Relaxed point defects in InLiMg14S15Se (P4mm)

Each is one defect in a periodic cell, named by the atoms that it adds and removes. Nearby atoms may have rearranged, and its site needn't be the most stable one. Unless it was free, the lattice is the bulk crystal's, which may come from another functional.

Mg in place of one Se atom (In2Li2Mg29S30Se, charge +2), loosely relaxed in r2SCAN:
64
Lattice="-7.4071 -7.4071 0 7.4071 -7.4071 0 0 -7.4071 10.4707" pbc="T T T"
S -1.819 -12.969 0.016
Mg -3.687 -11.112 0.003
S -5.55 -9.267 0.018
S -1.819 -9.256 0.015
S 1.874 -9.247 0.017
S -5.535 -5.573 0.017
S 1.856 -5.55 0.019
S -0.149 -14.951 2.541
Mg 1.634 -13.428 2.542
Mg 1.632 -8.796 2.54
S -0.151 -7.272 2.543
Se -3.652 -11.113 2.578
S 0.246 -11.112 2.576
S -3.717 -7.394 2.576
S 3.69 -7.425 2.576
S -0.04 -3.706 2.587
Mg -1.848 -13.033 2.685
Mg 5.453 -9.374 2.658
Mg -5.609 -9.299 2.69
Mg -1.847 -9.192 2.685
Mg 1.799 -5.52 2.69
Mg -1.956 -5.443 2.658
Mg 2.776 -11.111 3.29
S 2.022 -12.847 5.078
S 2.02 -9.377 5.078
Mg -3.651 -14.803 5.219
S -5.509 -12.967 5.226
S -1.814 -12.951 5.218
S 5.576 -12.933 5.248
Mg -7.343 -11.114 5.232
Mg -0.002 -11.113 5.235
S -5.51 -9.258 5.227
S -1.813 -9.275 5.218
S 5.575 -9.294 5.249
Mg -3.651 -7.425 5.219
Li -0.031 -14.884 5.258
Mg -3.676 -11.112 5.287
Li -0.032 -7.34 5.258
Mg 3.982 -11.114 5.678
Mg 1.876 -16.661 7.766
Mg -1.794 -16.636 7.83
S -3.688 -14.839 7.842
S 3.719 -14.792 7.842
Mg -5.532 -12.97 7.765
Mg 1.874 -12.958 7.812
Mg 5.615 -12.998 7.831
Mg -1.854 -12.941 7.767
S 0.048 -11.112 7.835
Mg -1.854 -9.284 7.768
Mg 1.876 -9.268 7.812
S 0.018 -18.519 7.872
S 0.031 -14.774 7.872
S -3.708 -11.113 7.872
S 0.033 -7.452 7.87
S 3.715 -11.114 8.011
Mg 0.031 -18.519 10.445
Mg -3.692 -14.83 10.435
In -0.03 -14.755 10.413
Mg 3.714 -14.802 10.435
Mg -3.723 -11.113 10.419
In -0.032 -7.47 10.41
S -1.899 -12.918 10.457
Mg 0.001 -11.111 10.451
S -1.902 -9.308 10.456

Mg in place of one Se atom (In2Li2Mg29S30Se, charge +4), loosely relaxed in r2SCAN:
64
Lattice="-7.4071 -7.4071 0 7.4071 -7.4071 0 0 -7.4071 10.4707" pbc="T T T"
S -1.824 -9.302 0.009
S -1.804 -5.561 0.048
S 1.916 -5.578 0.013
Mg 0.025 -3.754 0.006
In -0.106 -0.13 0.009
S -1.785 -13.015 0.12
S 5.425 -9.404 0.097
S -5.558 -9.212 0.083
Mg -3.651 -7.363 0.06
S 2.151 -12.586 0.38
Mg 2.48 -10.183 1.622
S -0.079 -7.314 2.39
S -0.031 -14.803 2.543
Se -3.649 -11.184 2.544
Mg -1.83 -9.195 2.627
S 3.501 -7.994 2.583
S -3.701 -7.366 2.627
Mg 1.711 -5.5 2.595
S -0.097 -3.686 2.594
Mg -1.958 -13.163 2.669
S 0.417 -10.84 2.691
Mg -5.555 -9.254 2.681
Mg -1.771 -5.67 2.681
Mg 1.733 -13.153 2.817
Mg 5.734 -9.19 2.79
Mg 1.296 -8.634 3.631
S -1.836 -13.011 5.12
Mg -3.634 -11.152 5.137
S 1.839 -5.728 5.093
S 1.946 -12.923 5.238
S 5.487 -12.89 5.173
S -5.497 -9.337 5.155
S -1.711 -9.241 5.158
Mg -3.665 -7.446 5.229
Mg 0.029 -3.745 5.226
Li 0.039 -14.865 5.267
Mg 0.061 -11.16 5.337
S 5.538 -9.347 5.255
Mg -3.636 -14.891 5.391
Mg 3.756 -11.151 5.579
S 2.019 -9.395 5.622
Li -0.263 -7.169 5.55
Mg 1.876 -16.699 7.612
Mg -5.518 -12.995 7.602
S -3.666 -11.165 7.59
Mg -1.784 -13.027 7.667
Mg -1.805 -9.277 7.677
S 0.036 -18.626 7.831
Mg -1.812 -16.7 7.831
S 0.019 -14.82 7.801
S 3.79 -14.832 7.817
Mg 1.891 -12.987 7.808
Mg 5.558 -12.969 7.819
S -0.016 -11.149 7.926
S -3.674 -14.764 7.975
S 3.756 -11.155 8.023
Mg 1.893 -9.275 8.022
S 0.048 -7.397 8.007
Mg -3.419 -11.293 9.87
S 1.855 -16.638 10.094
In 0.032 -14.838 10.318
Mg -3.655 -18.543 10.444
Mg 0.014 -18.518 10.385
Mg 3.685 -14.858 10.369

Mg in place of one Se atom (In2Li2Mg29S30Se, charge +3, atomic moments summing to 0.3 μB), loosely relaxed in r2SCAN:
64
Lattice="-7.4071 -7.4071 0 7.4071 -7.4071 0 0 -7.4071 10.4707" pbc="T T T"
S -1.805 -9.305 0.009
Mg -3.665 -7.412 0.015
S 1.898 -5.604 0.007
In 0.017 -0.023 0.003
S -1.819 -13.009 0.106
S 1.939 -12.899 0.079
S 5.481 -9.352 0.078
S -5.542 -9.278 0.052
Mg 2.776 -10.121 1.916
S -0.176 -7.232 2.409
S -0.031 -14.792 2.561
Se -3.643 -11.171 2.554
S 0.484 -10.825 2.637
Mg -1.863 -9.17 2.622
S 3.509 -7.778 2.628
S -3.732 -7.358 2.596
Mg -1.904 -5.507 2.635
Mg 1.736 -5.506 2.615
S -0.046 -3.68 2.591
Mg -1.981 -13.185 2.678
Mg 1.773 -13.096 2.728
Mg -5.571 -9.242 2.681
Mg 5.722 -9.219 2.739
Mg 1.231 -8.569 3.603
S -1.832 -12.999 5.149
S 1.833 -5.708 5.144
S 1.931 -12.949 5.216
S 5.492 -12.901 5.18
Mg -3.65 -11.162 5.173
S -5.484 -9.335 5.181
S 5.55 -9.343 5.225
S -1.71 -9.249 5.151
Mg -3.672 -7.442 5.218
Mg 0.035 -3.745 5.232
Li 0.055 -14.869 5.255
Mg 0.065 -11.175 5.3
Mg -3.63 -14.881 5.363
Mg 3.756 -11.165 5.488
S 2.02 -9.404 5.553
Li -0.272 -7.155 5.567
S -3.656 -11.17 7.649
Mg 1.898 -16.717 7.678
Mg -5.529 -13.015 7.718
Mg -1.792 -13.023 7.724
Mg -1.803 -9.297 7.712
S 0.027 -18.598 7.844
Mg -1.814 -16.718 7.801
S 0.045 -14.853 7.85
S 3.78 -14.845 7.82
Mg 1.894 -12.997 7.786
Mg 5.558 -12.97 7.82
S -3.651 -14.818 7.928
S 0.002 -11.163 7.904
S 3.749 -11.162 7.985
Mg 1.885 -9.293 7.976
S 0.02 -7.438 7.965
Mg -3.556 -11.268 9.985
S 1.948 -16.751 10.247
Mg 0.045 -18.533 10.438
In 0.045 -14.861 10.362
Mg 3.717 -14.856 10.376
Mg 3.745 -11.151 10.429
S -1.859 -12.953 10.467
Mg 0.001 -11.151 10.468

In in place of one S atom (In3Li2Mg28S29Se2, charge +1), relaxed in r2SCAN:
64
Lattice="-7.4071 -7.4071 0 7.4071 -7.4071 0 0 -7.4071 10.4707" pbc="T T T"
In -0.069 -14.818 0.339
Mg -1.968 -12.887 2.464
Mg 1.875 -12.928 2.531
S -0.032 -11.217 2.546
Mg -5.534 -9.299 2.533
Mg 5.441 -9.34 2.467
S -3.802 -7.411 2.542
S -0.018 -7.409 2.526
S 3.77 -7.411 2.545
S -0.032 -3.604 2.545
Se -3.74 -11.096 2.563
Se 3.667 -11.129 2.563
Mg -1.831 -9.253 2.62
Mg -1.831 -5.566 2.62
Mg 1.801 -9.242 2.652
Mg 1.802 -5.578 2.652
In -0.156 -14.816 4.182
Mg -3.494 -7.409 5.088
S -1.88 -12.96 5.165
S 1.877 -12.912 5.198
S 5.548 -12.932 5.19
Mg -3.707 -11.134 5.242
Mg -0.011 -11.094 5.198
Mg 3.701 -11.093 5.242
S -5.528 -9.315 5.196
S -1.861 -9.294 5.19
S 1.849 -9.278 5.189
S 5.528 -9.267 5.164
Mg 3.647 -7.41 5.2
S 1.849 -5.543 5.189
Mg -0.01 -3.724 5.198
Li 0.02 -7.41 5.346
Li 1.579 -14.819 6.349
S -0.025 -18.519 7.812
Mg -1.864 -16.649 7.754
S -3.724 -14.819 7.805
S 3.569 -14.819 7.755
Mg -5.621 -13.025 7.773
Mg -1.866 -12.986 7.755
Mg 5.548 -12.983 7.768
S -3.697 -11.153 7.789
S -0.025 -11.118 7.812
S 3.71 -11.072 7.789
Mg -1.857 -9.244 7.769
Mg 1.784 -9.202 7.775
Mg 1.87 -16.88 7.913
S -0.051 -14.816 7.884
Mg 1.872 -12.755 7.912
S -0.068 -7.409 7.971
Mg -3.723 -11.16 10.346
Mg 3.684 -11.069 10.346
Mg -0.044 -18.562 10.402
S -1.863 -16.66 10.446
Mg -3.752 -14.817 10.382
In -0.016 -14.818 10.42
Mg 3.682 -14.816 10.394
S -1.86 -12.975 10.445
S -5.501 -12.883 10.393
S 5.395 -12.859 10.36
Mg -0.044 -11.07 10.402
S -2.015 -9.367 10.362
S 1.908 -9.345 10.394
S 1.823 -16.676 10.462
S 1.82 -12.959 10.462

In in place of one S atom (In3Li2Mg28S29Se2, charge +3), loosely relaxed in r2SCAN:
64
Lattice="-7.4071 -7.4071 0 7.4071 -7.4071 0 0 -7.4071 10.4707" pbc="T T T"
S 1.761 -13.023 0.005
S 1.849 -9.293 0.01
S 1.845 -5.523 0.01
S 1.767 -1.792 0.006
Se -3.746 -11.092 2.524
Se 3.661 -11.129 2.523
S -0.02 -7.406 2.528
Mg -1.985 -12.875 2.58
Mg 1.877 -12.916 2.596
S -0.04 -11.202 2.57
Mg -5.532 -9.306 2.595
Mg -1.84 -9.253 2.628
Mg 5.423 -9.349 2.577
S -3.792 -7.409 2.564
S 3.746 -7.41 2.581
Mg -1.842 -5.562 2.628
S -0.04 -3.616 2.57
Mg 1.797 -9.245 2.665
Mg 1.799 -5.57 2.665
In -0.16 -14.818 4.143
Mg -3.505 -7.408 5.092
S 1.806 -16.667 5.193
S -1.846 -16.633 5.188
S -1.843 -12.999 5.188
S 1.807 -12.96 5.193
S -5.54 -12.916 5.187
S 5.51 -12.906 5.185
Mg -3.716 -11.126 5.233
Mg -0.023 -11.082 5.21
Mg 3.689 -11.1 5.231
S -1.9 -9.319 5.187
S 1.868 -9.306 5.188
Li 0.018 -7.409 5.175
Mg 3.636 -7.407 5.216
Mg -0.024 -3.734 5.211
Li 1.592 -14.812 6.42
Mg -5.589 -12.986 7.714
Mg 5.501 -12.961 7.722
Mg -1.903 -9.261 7.725
Mg 1.815 -9.236 7.716
S -0.07 -7.406 7.717
Mg -1.866 -16.639 7.783
S -3.753 -14.816 7.84
S 3.582 -14.816 7.79
Mg -1.869 -12.991 7.782
S -0.04 -18.546 7.853
Mg 1.829 -16.877 7.949
S -0.053 -14.814 7.94
S -3.711 -11.149 7.853
S -0.039 -11.088 7.852
S 3.697 -11.069 7.851
Mg 1.834 -12.751 7.95
In -0.043 -7.41 10.177
Mg -3.717 -14.813 10.427
In -0.015 -14.816 10.45
Mg 3.65 -14.813 10.448
Mg -3.717 -11.144 10.372
Mg 3.69 -11.08 10.372
Mg -0.047 -18.522 10.455
S -1.891 -16.679 10.452
S 5.543 -16.611 10.46
S -1.886 -12.95 10.451
S 5.549 -13.019 10.459
Mg -0.046 -11.101 10.454

In in place of one S atom (In3Li2Mg28S29Se2, charge +5), relaxed in r2SCAN:
64
Lattice="-7.4071 -7.4071 0 7.4071 -7.4071 0 0 -7.4071 10.4707" pbc="T T T"
S 1.816 -9.271 0.014
S 1.817 -5.545 0.012
In -0.026 -7.408 0.051
Mg -2 -12.864 2.542
Mg 1.915 -12.887 2.535
Se -3.744 -11.099 2.511
Se 3.664 -11.124 2.511
Mg 5.407 -9.359 2.542
Mg -5.493 -9.336 2.534
S -3.836 -7.407 2.506
S -0.031 -11.25 2.568
Mg -1.83 -9.269 2.598
Mg 1.793 -9.247 2.649
S -0.031 -7.409 2.581
S 3.782 -7.407 2.574
Mg 1.792 -5.569 2.648
Mg -1.829 -5.546 2.598
S -0.031 -3.566 2.566
Mg -3.439 -7.407 4.975
S 1.734 -16.564 5.126
S 1.737 -13.067 5.131
S -1.889 -12.976 5.132
S 5.518 -9.247 5.132
Li 0.007 -7.405 5.144
S -5.54 -12.886 5.17
S 5.476 -12.874 5.152
Mg -3.786 -11.072 5.233
Mg 3.623 -11.149 5.233
Mg -0.03 -11.047 5.184
S -1.932 -9.348 5.151
S 1.867 -9.337 5.171
Mg 3.552 -7.408 5.181
Mg -0.03 -3.768 5.184
In -0.248 -14.815 5.3
Li 1.95 -14.819 6.552
S -0.039 -7.408 7.643
Mg -5.584 -12.989 7.703
Mg 5.508 -12.967 7.699
Mg -1.899 -9.255 7.698
Mg 1.824 -9.234 7.703
S -0.065 -18.534 7.816
Mg -1.908 -16.693 7.828
S -3.7 -14.814 7.795
Mg -1.908 -12.936 7.827
S -3.729 -11.134 7.834
S -0.066 -11.095 7.816
S 3.679 -11.089 7.835
S 0.03 -14.817 7.852
S 3.699 -14.815 7.856
Mg 1.812 -16.92 8.002
Mg 1.813 -12.711 7.997
In -0.038 -7.407 10.087
Mg -0.047 -18.545 10.444
S -1.867 -16.662 10.428
Mg -3.729 -14.816 10.386
S -5.634 -13.017 10.433
S -1.868 -12.968 10.427
Mg -3.715 -11.133 10.356
Mg -0.047 -11.086 10.443
Mg 3.692 -11.089 10.356
S 1.772 -9.206 10.433
S 5.565 -16.612 10.453
Mg 3.67 -14.815 10.451
S 5.564 -13.017 10.453

In in place of one S atom (In3Li2Mg28S29Se2, charge -1), relaxed in r2SCAN:
64
Lattice="-7.4071 -7.4071 0 7.4071 -7.4071 0 0 -7.4071 10.4707" pbc="T T T"
Mg -0.003 -11.174 -0.001
S 1.818 -9.27 0.004
S 1.814 -5.547 0.003
Mg -0.004 -3.637 -0.001
S -0.005 -11.273 2.599
Se -3.707 -11.112 2.592
Se 3.699 -11.11 2.591
S -3.493 -7.409 2.59
S -0.005 -7.407 2.584
S 3.489 -7.408 2.596
S -0.008 -3.545 2.599
In -0.005 -14.812 2.705
Mg -2.091 -13.054 2.677
Mg 2.087 -13.056 2.678
Mg -1.763 -9.281 2.698
Mg 1.756 -9.279 2.695
Mg -5.323 -9.167 2.679
Mg 5.32 -9.17 2.678
Mg -1.765 -5.535 2.698
Mg 1.757 -5.537 2.695
Mg -0.006 -18.458 5.236
S -5.568 -12.926 5.245
S 5.555 -12.928 5.248
Mg -0.005 -11.172 5.235
S -1.852 -9.296 5.248
S 1.839 -9.297 5.244
S -1.911 -12.957 5.285
S 1.899 -12.957 5.272
Mg -3.71 -11.111 5.306
Mg 3.698 -11.111 5.306
S -5.508 -9.266 5.274
S 5.495 -9.266 5.284
Mg -3.67 -7.408 5.256
Li -0.002 -7.408 5.283
Mg 3.662 -7.409 5.258
Li -0.01 -14.81 5.469
Mg -1.868 -16.675 7.808
Mg 1.855 -16.673 7.802
Mg -5.559 -12.954 7.802
Mg -1.87 -12.955 7.809
Mg 1.857 -12.956 7.801
Mg 5.547 -12.959 7.803
S -3.711 -11.099 7.837
S 3.696 -11.121 7.838
Mg -1.858 -9.264 7.804
Mg 1.846 -9.269 7.801
S -0.006 -18.511 7.865
S -3.71 -14.816 7.87
S -0.002 -14.814 7.9
S 3.691 -14.816 7.872
S -0.006 -11.12 7.865
S -0.005 -7.407 7.882
S -5.427 -12.866 10.41
S 5.422 -12.864 10.414
Mg -3.71 -11.109 10.356
Mg 3.697 -11.115 10.357
S -1.988 -9.359 10.415
S 1.983 -9.356 10.412
In -0.002 -7.408 10.441
S -1.83 -16.676 10.464
Mg -3.703 -14.814 10.454
In -0.007 -14.817 10.462
Mg 3.698 -14.815 10.459
S -1.825 -12.954 10.465

In in place of one S atom (In3Li2Mg28S29Se2, charge -3), loosely relaxed in r2SCAN:
64
Lattice="-7.4071 -7.4071 0 7.4071 -7.4071 0 0 -7.4071 10.4707" pbc="T T T"
Mg -0.002 -11.149 0.015
Mg -3.755 -7.406 0.014
Mg 3.759 -7.407 0.024
Mg -0.002 -3.662 0.014
In 0.006 -14.814 0.064
Se -3.709 -11.111 2.599
Se 3.697 -11.111 2.599
S -0.009 -10.945 2.599
S -3.559 -7.409 2.589
S -0.009 -7.407 2.58
S 3.542 -7.408 2.594
S -0.009 -3.873 2.599
In -0.013 -14.817 2.717
Mg -1.845 -12.952 2.677
Mg 1.836 -12.963 2.673
Mg -5.57 -9.258 2.668
Mg 5.568 -9.277 2.676
Mg -1.808 -9.2 2.704
Mg 1.794 -9.2 2.703
Mg -1.81 -5.616 2.704
Mg 1.795 -5.616 2.703
Mg -0.005 -18.499 5.222
Mg -3.683 -14.815 5.213
Mg 3.672 -14.816 5.22
Mg -0.006 -11.129 5.222
S -5.552 -12.954 5.267
S 5.535 -12.958 5.271
S -1.907 -12.91 5.319
S 1.893 -12.917 5.315
Mg -3.711 -11.11 5.311
Mg 3.696 -11.113 5.311
S -5.514 -9.306 5.314
S -1.872 -9.266 5.271
S 1.857 -9.268 5.267
S 5.499 -9.313 5.319
Li 0 -7.408 5.296
Li -0.004 -14.809 5.394
Mg -1.87 -16.682 7.815
Mg 1.858 -16.678 7.813
Mg -5.558 -12.961 7.806
Mg 1.861 -12.951 7.813
Mg 5.55 -12.963 7.807
Mg -1.874 -12.948 7.815
S -3.713 -11.11 7.835
S 3.694 -11.11 7.834
Mg -1.856 -9.259 7.808
Mg 1.847 -9.262 7.807
S -0.005 -18.513 7.862
S -3.704 -14.817 7.867
S -0.007 -14.813 7.882
S 3.693 -14.816 7.872
S -0.005 -11.119 7.862
S 0 -7.407 7.89
S -1.846 -16.651 10.432
S 1.838 -16.655 10.437
S -1.842 -12.98 10.432
S 1.834 -12.976 10.436
S -5.429 -12.819 10.362
S 5.427 -12.821 10.364
Mg -3.707 -11.109 10.36
Mg 3.7 -11.115 10.36
S -1.983 -9.402 10.365
S 1.981 -9.404 10.364
In -0.004 -14.817 10.461

In in place of one S atom (In3Li2Mg28S29Se2, charge +4, atomic moments summing to 0.5 μB), loosely relaxed in r2SCAN:
64
Lattice="-7.4071 -7.4071 0 7.4071 -7.4071 0 0 -7.4071 10.4707" pbc="T T T"
S 1.835 -9.286 0.01
S 1.834 -5.529 0.01
Se -3.743 -11.095 2.513
Se 3.665 -11.126 2.513
S -0.025 -7.408 2.534
Mg -1.993 -12.873 2.57
Mg 1.9 -12.896 2.567
S -0.036 -11.237 2.578
Mg -5.508 -9.327 2.568
Mg -1.833 -9.261 2.608
Mg 5.415 -9.349 2.571
S -3.826 -7.408 2.552
S 3.77 -7.408 2.589
Mg -1.834 -5.555 2.608
S -0.036 -3.579 2.579
Mg 1.795 -9.246 2.652
Mg 1.795 -5.57 2.651
In -0.175 -14.815 4.649
Mg -3.461 -7.409 5.055
Li 0.017 -7.407 5.147
S 1.772 -16.626 5.178
S -1.863 -12.996 5.185
S 1.772 -13.004 5.178
S -5.544 -12.902 5.175
S 5.492 -12.893 5.165
Mg -3.741 -11.109 5.22
Mg -0.031 -11.053 5.208
Mg 3.666 -11.114 5.22
S -1.915 -9.33 5.166
S 1.864 -9.321 5.176
S 5.544 -9.227 5.185
Mg 3.585 -7.408 5.212
Mg -0.031 -3.763 5.208
Li 1.778 -14.815 6.51
Mg -5.588 -12.987 7.709
Mg 5.503 -12.963 7.713
Mg -1.903 -9.259 7.713
Mg 1.817 -9.236 7.71
S -0.059 -7.407 7.677
S -0.052 -18.544 7.84
Mg -1.88 -16.652 7.806
S -3.741 -14.816 7.823
S 3.635 -14.815 7.814
Mg -1.881 -12.979 7.805
S -3.72 -11.14 7.835
S -0.052 -11.087 7.839
S 3.686 -11.081 7.834
S -0.029 -14.815 7.87
Mg 1.813 -16.902 7.978
Mg 1.813 -12.728 7.978
In -0.04 -7.409 10.115
S -1.881 -16.671 10.441
Mg -3.725 -14.814 10.414
In -0.017 -14.815 10.441
S -1.879 -12.959 10.44
Mg -3.714 -11.139 10.358
Mg 3.693 -11.084 10.358
S 1.762 -20.43 10.458
Mg -0.05 -18.536 10.455
S 5.555 -16.605 10.459
Mg 3.659 -14.814 10.454
S 5.557 -13.025 10.459
Mg -0.05 -11.092 10.455
S 1.764 -9.2 10.458

In in place of one S atom (In3Li2Mg28S29Se2, charge -2, atomic moments summing to 0.5 μB), loosely relaxed in r2SCAN:
64
Lattice="-7.4071 -7.4071 0 7.4071 -7.4071 0 0 -7.4071 10.4707" pbc="T T T"
Mg -0.003 -11.155 0.015
Mg -3.728 -7.406 0.003
Mg 3.727 -7.406 0.007
Mg -0.003 -3.654 0.015
Se -3.708 -11.112 2.598
S -0.007 -11.067 2.603
Se 3.699 -11.109 2.598
S -3.527 -7.409 2.595
S -0.007 -7.406 2.582
S 3.517 -7.409 2.599
S -0.007 -3.751 2.603
In -0.004 -14.815 2.686
Mg -1.979 -13.018 2.684
Mg 1.969 -13.016 2.68
Mg -5.439 -9.207 2.68
Mg -1.779 -9.24 2.702
Mg 1.767 -9.24 2.699
Mg 5.431 -9.207 2.684
Mg -1.781 -5.575 2.703
Mg 1.77 -5.575 2.7
Mg -0.005 -18.485 5.225
Mg -0.006 -11.144 5.226
Mg -3.7 -7.408 5.242
Mg 3.688 -7.408 5.243
S -5.557 -12.942 5.259
S -1.907 -12.935 5.297
S 1.895 -12.935 5.29
S 5.543 -12.944 5.263
Mg -3.71 -11.112 5.308
Mg 3.698 -11.112 5.308
S -5.511 -9.288 5.29
S -1.865 -9.28 5.262
S 1.852 -9.281 5.259
S 5.499 -9.288 5.298
Li -0.001 -7.409 5.289
Li -0.005 -14.813 5.421
Mg -1.868 -16.676 7.811
Mg 1.854 -16.677 7.806
Mg -5.558 -12.953 7.805
Mg -1.871 -12.954 7.81
Mg 1.858 -12.953 7.805
Mg 5.547 -12.96 7.807
S -3.711 -11.104 7.837
S 3.697 -11.115 7.836
Mg -1.857 -9.263 7.807
Mg 1.846 -9.269 7.806
S -0.007 -18.512 7.865
S -3.71 -14.816 7.871
S -0.002 -14.813 7.888
S 3.691 -14.817 7.874
S -0.007 -11.121 7.865
S -0.002 -7.406 7.878
S -1.84 -16.661 10.442
S 1.831 -16.661 10.449
S -1.834 -12.97 10.442
S 1.824 -12.97 10.449
S -5.431 -12.842 10.392
S 5.427 -12.84 10.393
Mg -3.709 -11.11 10.361
Mg 3.698 -11.115 10.361
S -1.984 -9.382 10.393
S 1.98 -9.38 10.392
In -0.005 -14.818 10.459
In -0.001 -7.409 10.458

In in place of one Se atom (In3Li2Mg28S30Se, charge +1), loosely relaxed in r2SCAN:
64
Lattice="-7.4071 -7.4071 0 7.4071 -7.4071 0 0 -7.4071 10.4707" pbc="T T T"
S 1.778 -12.998 0.043
Mg -0.042 -11.105 0.034
S -1.9 -9.27 0.03
S 1.79 -9.222 0.04
Mg -3.742 -7.397 0.029
Mg 3.666 -7.412 0.03
S 1.845 -5.52 0.018
S 5.523 -5.548 0.03
Mg -0.02 -3.697 0.029
S 1.859 -1.891 0.019
S 5.445 -9.34 0.132
S -1.952 -5.473 0.132
In 4.049 -11.122 1.993
S 0.027 -14.794 2.626
Se -3.704 -11.109 2.571
S 0.078 -11.117 2.619
S 3.726 -7.515 2.634
S 0.029 -7.427 2.626
S -3.681 -7.308 2.634
S -0.014 -3.709 2.65
Mg 1.73 -13.073 2.721
Mg -1.815 -12.982 2.678
Mg -5.562 -9.223 2.688
Mg -1.809 -9.244 2.678
Mg 1.73 -9.156 2.715
Mg 1.849 -5.595 2.688
Mg 5.779 -9.07 2.919
Mg -1.627 -5.751 2.928
S -1.863 -12.952 5.202
S 1.928 -12.89 5.221
Mg -3.716 -11.115 5.188
S -5.549 -9.26 5.218
S -1.867 -9.273 5.203
S 1.934 -9.336 5.22
S 1.853 -5.558 5.218
Mg 0.022 -18.518 5.289
S -1.868 -16.688 5.334
Mg -3.707 -14.807 5.268
Li 0.013 -14.774 5.271
Mg 3.7 -14.822 5.271
S 5.545 -12.945 5.34
Mg -0.004 -11.111 5.252
Li 0.016 -7.457 5.271
Mg 3.767 -11.116 5.364
Mg 1.775 -16.602 7.725
Mg -5.623 -13.03 7.725
Mg -1.875 -12.957 7.719
S -3.724 -11.107 7.679
Mg -1.866 -9.267 7.722
S -0.05 -14.769 7.835
Mg 1.848 -12.952 7.813
Mg 1.839 -9.272 7.814
S -0.049 -7.443 7.834
S 0.026 -18.525 7.915
Mg -1.855 -16.663 7.857
S -3.725 -14.796 7.904
S 3.681 -14.847 7.905
Mg 5.543 -12.97 7.859
S -0.036 -11.118 7.892
S 3.7 -11.107 7.903
Mg -4.01 -11.109 9.955
In -0.051 -14.77 10.428
Mg 3.684 -11.116 10.408
In -0.049 -7.467 10.425

In in place of one Se atom (In3Li2Mg28S30Se, charge +3), loosely relaxed in r2SCAN:
64
Lattice="-7.4071 -7.4071 0 7.4071 -7.4071 0 0 -7.4071 10.4707" pbc="T T T"
S -1.817 -12.978 0.03
Mg -3.691 -11.112 0.041
S -5.561 -9.259 0.041
S 1.889 -9.273 0.013
S 5.479 -9.328 0.023
S -1.822 -9.246 0.03
S 1.842 -5.558 0.04
S -5.522 -5.546 0.013
S -1.924 -5.49 0.023
S -0.111 -14.911 2.542
Mg 1.623 -13.374 2.532
Mg 1.62 -8.852 2.53
S -0.11 -7.312 2.542
Se -3.66 -11.112 2.588
S 0.247 -11.113 2.572
S 3.687 -7.474 2.582
S -3.719 -7.346 2.582
S -0.087 -3.706 2.596
Mg -1.861 -13.041 2.685
Mg -5.609 -9.288 2.694
Mg -1.858 -9.185 2.685
Mg 5.59 -9.236 2.663
Mg -1.818 -5.583 2.664
Mg 1.799 -5.53 2.694
In 3.039 -11.111 3.225
S 2.016 -12.837 5.087
S 2.016 -9.388 5.086
Mg -3.664 -14.793 5.227
S -1.815 -12.958 5.204
S 5.535 -12.912 5.228
Mg -7.356 -11.113 5.238
Mg -0.011 -11.113 5.238
S -1.816 -9.268 5.205
S 5.534 -9.315 5.227
S -5.531 -9.25 5.214
Mg -3.663 -7.433 5.227
S 1.876 -5.569 5.214
Li -0.049 -14.886 5.252
Mg -3.686 -11.113 5.256
Li -0.05 -7.339 5.251
Mg 3.942 -11.113 5.783
Mg 1.86 -16.657 7.748
Mg -5.544 -12.976 7.747
Mg -1.855 -12.948 7.747
Mg -1.853 -9.277 7.749
Mg -1.801 -16.634 7.846
S -3.695 -14.842 7.849
S 3.712 -14.792 7.848
Mg 5.605 -12.999 7.845
S -3.705 -11.112 7.789
S 0.038 -11.114 7.849
S 0.006 -18.521 7.865
S 0.018 -14.775 7.874
Mg 1.867 -12.958 7.86
Mg 1.865 -9.268 7.861
S 0.018 -7.448 7.874
S 3.704 -11.112 8.08
Mg -3.732 -11.113 10.215
Mg 0.023 -18.517 10.434
Mg -3.7 -14.821 10.44
In -0.034 -14.763 10.406
Mg 3.707 -14.809 10.439
In -0.034 -7.465 10.407
Mg -0.012 -11.109 10.456

In in place of one Se atom (In3Li2Mg28S30Se, charge -1, atomic moments summing to 0.9 μB), loosely relaxed in r2SCAN:
64
Lattice="-7.4071 -7.4071 0 7.4071 -7.4071 0 0 -7.4071 10.4707" pbc="T T T"
S 1.851 -12.965 0.016
Mg 0.009 -11.108 0.033
S 1.857 -9.259 0.015
S 5.553 -9.26 0.009
Mg -3.702 -7.409 0.03
Mg 3.705 -7.405 0.03
S -1.848 -5.557 0.01
Mg -0.005 -3.702 0.029
In 3.705 -11.113 2.428
S -0.004 -14.817 2.638
Se -3.706 -11.111 2.586
S -0.032 -11.115 2.623
S -3.71 -7.449 2.62
S -0.003 -7.407 2.639
S 3.697 -7.373 2.618
S 0.029 -3.707 2.621
Mg 1.739 -13.071 2.733
Mg -1.835 -12.982 2.68
Mg -5.58 -9.247 2.682
Mg -1.832 -9.243 2.68
Mg 1.738 -9.155 2.73
Mg 5.663 -9.156 2.734
Mg -1.744 -5.664 2.737
Mg 1.83 -5.572 2.683
Mg -3.702 -14.811 5.247
Li -0.001 -14.811 5.24
S -5.539 -12.949 5.235
S -1.869 -12.944 5.231
Mg -7.399 -11.113 5.247
Mg -3.705 -11.114 5.241
Mg -0.002 -11.113 5.246
S -5.538 -9.279 5.235
S -1.87 -9.283 5.232
Mg -3.702 -7.415 5.248
Li 0.001 -7.418 5.239
S 1.885 -12.933 5.273
S 5.526 -12.936 5.271
S 1.887 -9.294 5.272
S 5.524 -9.291 5.27
Mg 3.708 -11.114 5.36
Mg -1.844 -16.659 7.81
Mg 1.824 -16.649 7.765
S -0.008 -14.821 7.763
Mg -5.58 -12.984 7.765
Mg -1.835 -12.991 7.763
Mg 1.845 -12.969 7.811
Mg 5.56 -12.975 7.809
S -3.699 -11.111 7.787
Mg 1.841 -9.257 7.811
Mg -1.831 -9.235 7.764
S -0.008 -7.4 7.763
S 0.01 -18.522 7.886
S -3.711 -14.803 7.889
S 3.695 -14.834 7.89
S -0.018 -11.115 7.883
S 3.714 -11.11 7.872
Mg -3.7 -11.112 10.165
In 0.005 -14.816 10.382
S 1.877 -12.918 10.449
Mg 3.71 -11.115 10.402
S 1.884 -9.308 10.449
In 0.007 -7.416 10.38
S -1.869 -20.333 10.462
S -1.877 -16.707 10.462
